Relaxed crystal structures

MoAu5P4 (P4/mmm), relaxed in r2SCAN+rVV10:
{"group": "P4/mmm", "cell": {"a": 7.815, "c": 2.902}, "sites": [["Mo", "1a", 0, 0, 0], ["Au", "1d", 0.5, 0.5, 0.5], ["Au", "4o", 0.1672, 0.5, 0.5], ["P", "4k", 0.189, 0.189, 0.5]]}

MoAu5P4 (Cmc21), relaxed in r2SCAN+rVV10:
{"group": "Cmc2_1", "cell": {"a": 3.149, "b": 42.241, "c": 5.113}, "sites": [["Mo", "4a", 0, 0.0269, 0.25], ["P", "4a", 0.5, 0.0163, 0.6239], ["P", "4a", 0.5, 0.0494, 0.9441], ["P", "4a", 0, 0.0842, 0.4354], ["P", "4a", 0.5, 0.0935, 0.72], ["Au", "4a", 0.5, 0.1464, 0.8501], ["Au", "4a", 0, 0.1422, 0.3224], ["Au", "4a", 0.5, 0.197, 0.1891], ["Au", "4a", 0, 0.1971, 0.6729], ["Au", "4a", 0.5, 0.2505, 0.5284]]}

MoP4 (C2/c), no spin, relaxed in r2SCAN+rVV10:
{"group": "C2/c", "cell": {"a": 5.315, "b": 11.145, "c": 5.84, "beta": 110.73}, "sites": [["Mo", "4e", 0, 0.9408, 0.25], ["P", "8f", 0.2205, 0.4061, 0.8165], ["P", "8f", 0.278, 0.7774, 0.1892]]}

MoAu5P4 (P-1), relaxed in r2SCAN+rVV10:
{"group": "P-1", "cell": {"a": 5.545, "b": 5.572, "c": 12.32, "alpha": 82.12, "beta": 104.45, "gamma": 109.18}, "sites": [["Mo", "2i", 0.0071, 0.7354, 0.0457], ["P", "2i", 0.3446, 0.1705, 0.0881], ["P", "2i", 0.7725, 0.2972, 0.09], ["P", "2i", 0.3765, 0.7343, 0.2037], ["P", "2i", 0.7938, 0.7674, 0.2045], ["Au", "2i", -0.0618, 0.1674, 0.2898], ["Au", "2i", 0.4298, 0.1294, 0.295], ["Au", "2i", 0.3905, 0.5493, 0.3923], ["Au", "2i", 0.8995, 0.5729, 0.3934], ["Au", "2i", 0.2521, 0.0111, 0.4998]]}

MoAu5P4 (P-1), no spin, relaxed in r2SCAN+rVV10:
{"group": "P-1", "cell": {"a": 5.251, "b": 6.125, "c": 12.333, "alpha": 84.5, "beta": 89.43, "gamma": 64.86}, "sites": [["Mo", "2i", -0.044, -0.1291, 0.0938], ["P", "2i", 0.1062, 0.1823, 0.0913], ["P", "2i", -0.4872, 0.1585, 0.1447], ["P", "2i", 0.4296, -0.4593, 0.0928], ["P", "2i", -0.1732, -0.4641, 0.1465], ["Au", "2i", 0.2626, -0.2847, 0.2854], ["Au", "2i", -0.3116, 0.0361, 0.3295], ["Au", "2i", -0.1482, -0.527, 0.3361], ["Au", "2i", 0.2144, 0.0137, 0.4414], ["Au", "2i", -0.3312, -0.3988, 0.5343]]}

MoAu5P4 (P-1), relaxed in r2SCAN+rVV10:
{"group": "P-1", "cell": {"a": 5.34, "b": 5.987, "c": 11.514, "alpha": 88.26, "beta": 82.8, "gamma": 113.23}, "sites": [["Mo", "2i", 0.1683, 0.7108, 0.1782], ["P", "2i", -0.0414, -0.1914, 0.0279], ["P", "2i", 0.507, -0.3177, 0.0276], ["P", "2i", -0.0726, 0.2869, 0.1497], ["P", "2i", 0.4779, 0.154, 0.156], ["Au", "2i", 0.937, 1.0021, 0.2992], ["Au", "2i", -0.1048, 0.415, 0.3929], ["Au", "2i", 0.5245, 0.523, 0.271], ["Au", "2i", 0.3662, 0.8742, 0.3916], ["Au", "2i", 0.7278, 0.7439, 0.5125]]}

MoAu5P4 (P-1), relaxed in r2SCAN+rVV10:
{"group": "P-1", "cell": {"a": 5.285, "b": 6.11, "c": 46.832, "alpha": 94.76, "beta": 92.27, "gamma": 65.09}, "sites": [["Mo", "2i", -0.1554, 0.1373, 0.0294], ["Mo", "2i", -0.229, -0.0645, 0.0875], ["Mo", "2i", 0.4564, 0.2183, 0.1468], ["Mo", "2i", 0.3633, 0.0206, 0.2019], ["P", "2i", -0.3075, -0.1662, 0.0373], ["P", "2i", 0.3025, -0.1741, 0.0213], ["P", "2i", 0.3795, 0.4675, 0.0367], ["P", "2i", -0.0177, 0.4587, 0.0221], ["P", "2i", -0.0766, 0.2389, 0.0801], ["P", "2i", 0.3126, 0.2473, 0.0963], ["P", "2i", 0.2355, -0.394, 0.081], ["P", "2i", -0.3654, -0.3868, 0.0954], ["P", "2i", 0.3072, -0.0902, 0.1536], ["P", "2i", -0.0865, -0.0968, 0.1388], ["P", "2i", -0.0091, 0.5498, 0.1552], ["P", "2i", -0.4001, 0.5343, 0.1397], ["P", "2i", 0.5139, 0.3294, 0.1991], ["P", "2i", -0.0818, 0.3245, 0.2118], ["P", "2i", -0.1621, -0.303, 0.2008], ["P", "2i", 0.2345, -0.2989, 0.2165], ["Au", "2i", -0.3511, -0.0872, 0.2517], ["Au", "2i", 0.0835, 0.2567, 0.2598], ["Au", "2i", 0.2256, -0.2958, 0.2669], ["Au", "2i", -0.2786, 0.1785, 0.297], ["Au", "2i", -0.2605, 0.6398, 0.2969], ["Au", "2i", 0.2615, 0.5701, 0.3212], ["Au", "2i", 0.2729, 0.0713, 0.3144], ["Au", "2i", 0.8071, 0.424, 0.3479], ["Au", "2i", 0.7893, 0.9352, 0.3469], ["Au", "2i", 0.3342, 0.3292, 0.3715], ["Au", "2i", 0.3324, 0.8416, 0.3701], ["Au", "2i", 0.8667, 0.2021, 0.3984], ["Au", "2i", 0.8665, 0.7061, 0.3977], ["Au", "2i", 0.4007, 0.0965, 0.423], ["Au", "2i", 0.4006, 0.6016, 0.4222], ["Au", "2i", 0.9334, 0.9756, 0.4492], ["Au", "2i", 0.9332, 0.4791, 0.4488], ["Au", "2i", 0.4666, 0.8648, 0.4745], ["Au", "2i", 0.4667, 0.3681, 0.4739], ["Au", "2i", 0.0007, 0.7489, 0.5002]]}

Au3P2 (Cmcm), no spin, relaxed in r2SCAN+rVV10:
{"group": "Cmcm", "cell": {"a": 3.116, "b": 11.159, "c": 11.16}, "sites": [["Au", "4a", 0, 0, 0], ["Au", "4c", 0, 0.2247, 0.25], ["Au", "4c", 0, 0.4833, 0.25], ["P", "8f", 0, 0.2019, 0.0443]]}

MoAu5P4 (P-1), relaxed in r2SCAN+rVV10:
{"group": "P-1", "cell": {"a": 5.316, "b": 6.162, "c": 46.209, "alpha": 89.75, "beta": 86.95, "gamma": 63.96}, "sites": [["Mo", "2i", -0.1736, 0.1248, 0.0296], ["Mo", "2i", -0.2835, -0.101, 0.0886], ["Mo", "2i", 0.3666, 0.1547, 0.1483], ["Mo", "2i", 0.2459, -0.078, 0.2048], ["P", "2i", -0.3307, -0.1801, 0.0377], ["P", "2i", 0.2909, -0.1845, 0.0216], ["P", "2i", 0.3573, 0.452, 0.0371], ["P", "2i", -0.0302, 0.4489, 0.0224], ["P", "2i", -0.1263, 0.2034, 0.081], ["P", "2i", 0.2512, 0.2081, 0.0973], ["P", "2i", 0.1846, -0.4282, 0.0818], ["P", "2i", -0.4264, -0.4264, 0.0963], ["P", "2i", 0.2114, -0.1542, 0.1557], ["P", "2i", -0.1698, -0.1567, 0.1403], ["P", "2i", -0.1024, 0.4842, 0.1565], ["P", "2i", -0.4859, 0.4745, 0.1412], ["P", "2i", 0.3891, 0.236, 0.2015], ["P", "2i", -0.2111, 0.2262, 0.2113], ["P", "2i", -0.2818, -0.3966, 0.2023], ["P", "2i", 0.0986, -0.3976, 0.2201], ["Au", "2i", -0.5304, -0.2965, 0.2568], ["Au", "2i", -0.0724, 0.1624, 0.259], ["Au", "2i", 0.0155, -0.4074, 0.273], ["Au", "2i", -0.5411, 0.1137, 0.2798], ["Au", "2i", 0.6108, 0.4388, 0.3073], ["Au", "2i", 0.1158, 0.9299, 0.3092], ["Au", "2i", 0.1511, 0.3577, 0.3302], ["Au", "2i", 0.6787, 0.8308, 0.3297], ["Au", "2i", 0.7801, 0.1865, 0.3591], ["Au", "2i", 0.2918, 0.6824, 0.36], ["Au", "2i", 0.3453, 0.0848, 0.3816], ["Au", "2i", 0.8474, 0.582, 0.383], ["Au", "2i", 0.956, 0.9357, 0.4105], ["Au", "2i", 0.4583, 0.431, 0.411], ["Au", "2i", 0.5221, 0.8282, 0.4343], ["Au", "2i", 0.0262, 0.3239, 0.4345], ["Au", "2i", 0.128, 0.6825, 0.462], ["Au", "2i", 0.6289, 0.1813, 0.4623], ["Au", "2i", 0.6989, 0.5711, 0.4861], ["Au", "2i", 0.1984, 0.0713, 0.4863]]}

MoAu5P4 (P4/mmm), relaxed in r2SCAN+rVV10:
{"group": "P4/mmm", "cell": {"a": 7.694, "c": 2.926}, "sites": [["Mo", "1a", 0, 0, 0], ["Au", "1c", 0.5, 0.5, 0], ["Au", "4o", 0.1762, 0.5, 0.5], ["P", "4k", 0.1882, 0.1882, 0.5]]}

MoP4 (Pmc21), no spin, relaxed in r2SCAN+rVV10:
{"group": "Pmc2_1", "cell": {"a": 3.185, "b": 10.846, "c": 5.03}, "sites": [["Mo", "2a", 0, 0.0984, 0.25], ["P", "2b", 0.5, 0.0667, 0.6283], ["P", "2b", 0.5, 0.1988, 0.9455], ["P", "2a", 0, 0.3236, 0.4434], ["P", "2b", 0.5, 0.3734, 0.721]]}

MoAu5P4 (P21/m), relaxed in r2SCAN+rVV10:
{"group": "P2_1/m", "cell": {"a": 5.61, "b": 3.231, "c": 40.701, "beta": 91.37}, "sites": [["Mo", "2e", 0.0659, 0.25, 0.4365], ["Mo", "2e", 0.4209, 0.25, 0.5627], ["Au", "2e", 0.114, 0.25, 0.9315], ["Au", "2e", 0.1327, 0.25, 0.0239], ["Au", "2e", 0.6127, 0.25, 0.9268], ["Au", "2e", 0.6268, 0.25, 0.0229], ["Au", "2e", 0.6832, 0.25, 0.1173], ["Au", "2e", 0.7077, 0.25, 0.3406], ["Au", "2e", 0.7165, 0.25, 0.2295], ["Au", "2e", 0.7685, 0.25, 0.6583], ["Au", "2e", 0.7766, 0.25, 0.7678], ["Au", "2e", 0.902, 0.25, 0.8707], ["P", "2e", 0.5832, 0.25, 0.1739], ["P", "2e", 0.6773, 0.25, 0.823], ["P", "2e", 0.7289, 0.25, 0.3979], ["P", "2e", 0.7477, 0.25, 0.4747], ["P", "2e", 0.7556, 0.25, 0.527], ["P", "2e", 0.7624, 0.25, 0.6011], ["P", "2e", 0.8331, 0.25, 0.2855], ["P", "2e", 0.9013, 0.25, 0.7134]]}

AuP (Imma), no spin, relaxed in r2SCAN+rVV10:
{"group": "Imma", "cell": {"a": 8.916, "b": 3.27, "c": 5.728}, "sites": [["Au", "4c", 0.25, 0.25, 0.25], ["P", "4e", 0, 0.25, 0.1286]]}

MoAu5P4 (P21/m), no spin, relaxed in r2SCAN+rVV10:
{"group": "P2_1/m", "cell": {"a": 5.693, "b": 3.264, "c": 79.61, "beta": 90.7}, "sites": [["Au", "2e", 0.8768, 0.75, 0.0117], ["Au", "2e", 0.377, 0.75, 0.0118], ["Au", "2e", 0.1301, 0.25, 0.0352], ["Au", "2e", 0.6314, 0.25, 0.0353], ["Au", "2e", 0.886, 0.75, 0.059], ["Au", "2e", 0.3836, 0.75, 0.0586], ["Au", "2e", 0.1449, 0.25, 0.0826], ["Au", "2e", 0.6344, 0.25, 0.0819], ["Au", "2e", 0.8922, 0.75, 0.1046], ["Au", "2e", 0.394, 0.75, 0.1073], ["Au", "2e", 0.689, 0.25, 0.1293], ["Au", "2e", 0.0968, 0.75, 0.1354], ["Au", "2e", 0.7038, 0.25, 0.1862], ["Au", "2e", 0.2219, 0.75, 0.1879], ["Au", "2e", 0.7008, 0.25, 0.2425], ["Au", "2e", 0.2007, 0.75, 0.2434], ["Au", "2e", 0.7264, 0.25, 0.2988], ["Au", "2e", 0.2161, 0.75, 0.2992], ["Au", "2e", 0.7106, 0.25, 0.355], ["Au", "2e", 0.2365, 0.75, 0.3554], ["P", "2e", 0.5755, 0.25, 0.1579], ["P", "2e", 0.3195, 0.75, 0.1596], ["P", "2e", 0.8231, 0.25, 0.2145], ["P", "2e", 0.0817, 0.75, 0.2153], ["P", "2e", 0.5927, 0.25, 0.2708], ["P", "2e", 0.334, 0.75, 0.2712], ["P", "2e", 0.8416, 0.25, 0.3271], ["P", "2e", 0.1027, 0.75, 0.3273], ["P", "2e", 0.7266, 0.25, 0.3843], ["P", "2e", 0.2353, 0.75, 0.3847], ["P", "2e", 0.7381, 0.25, 0.4228], ["P", "2e", 0.2364, 0.75, 0.4222], ["P", "2e", 0.7421, 0.25, 0.4495], ["P", "2e", 0.2401, 0.75, 0.4492], ["P", "2e", 0.7467, 0.25, 0.4866], ["P", "2e", 0.2483, 0.75, 0.4865], ["Mo", "2e", 0.0613, 0.25, 0.4038], ["Mo", "2e", 0.5718, 0.75, 0.4042], ["Mo", "2e", 0.4112, 0.25, 0.4679], ["Mo", "2e", 0.912, 0.75, 0.4681]]}
